Relaxed crystal structures

Li2YIn (Fm-3m), relaxed in r2SCAN:
{"group": "Fm-3m", "cell": {"a": 6.841}, "sites": [["In", "4a", 0, 0, 0], ["Y", "4b", 0.5, 0.5, 0.5], ["Li", "8c", 0.25, 0.25, 0.25]]}

LiYZn2 (Fm-3m), relaxed in PBEsol:
{"group": "Fm-3m", "cell": {"a": 6.642}, "sites": [["Li", "4a", 0, 0, 0], ["Y", "4b", 0.5, 0.5, 0.5], ["Zn", "8c", 0.25, 0.25, 0.25]]}

LiCa2Ga (Fm-3m), relaxed in PBEsol:
{"group": "Fm-3m", "cell": {"a": 7.396}, "sites": [["Ga", "4a", 0, 0, 0], ["Li", "4b", 0.5, 0.5, 0.5], ["Ca", "8c", 0.25, 0.25, 0.25]]}

LiMgHgGa (F-43m), relaxed in r2SCAN:
{"group": "F-43m", "cell": {"a": 6.639}, "sites": [["Ga", "4a", 0, 0, 0], ["Hg", "4b", 0.5, 0.5, 0.5], ["Li", "4c", 0.25, 0.25, 0.25], ["Mg", "4d", 0.75, 0.75, 0.75]]}

Li4Mg3O (P-3m1), relaxed in r2SCAN:
{"group": "P-3m1", "cell": {"a": 3.285, "c": 13.705}, "sites": [["O", "1a", 0, 0, 0], ["Li", "2d", "1/3", "2/3", 0.0409], ["Li", "2c", 0, 0, 0.155], ["Mg", "2d", "1/3", "2/3", 0.3169], ["Mg", "1b", 0, 0, 0.5]]}

Li4O (R-3m), relaxed in r2SCAN:
{"group": "R-3m", "cell": {"a": 3.384, "c": 18.144}, "sites": [["O", "3a", 0, 0, 0], ["Li", "6c", 0, 0, 0.3048], ["Li", "6c", 0, 0, 0.1126]]}

Li2Sn (I4/mmm), relaxed in r2SCAN:
{"group": "I4/mmm", "cell": {"a": 3.5, "c": 9.095}, "sites": [["Sn", "2a", 0, 0, 0], ["Li", "4e", 0, 0, 0.3302]]}

Li2MgGa2 (R-3m), relaxed in PBEsol:
{"group": "R-3m", "cell": {"a": 4.438, "c": 13.999}, "sites": [["Mg", "3a", 0, 0, 0], ["Ga", "6c", 0, 0, 0.2085], ["Li", "6c", 0, 0, 0.407]]}

Li2CdGe (F-43m), relaxed in PBEsol:
{"group": "F-43m", "cell": {"a": 6.4}, "sites": [["Ge", "4a", 0, 0, 0], ["Li", "4b", 0.5, 0.5, 0.5], ["Cd", "4c", 0.25, 0.25, 0.25], ["Li", "4d", 0.75, 0.75, 0.75]]}
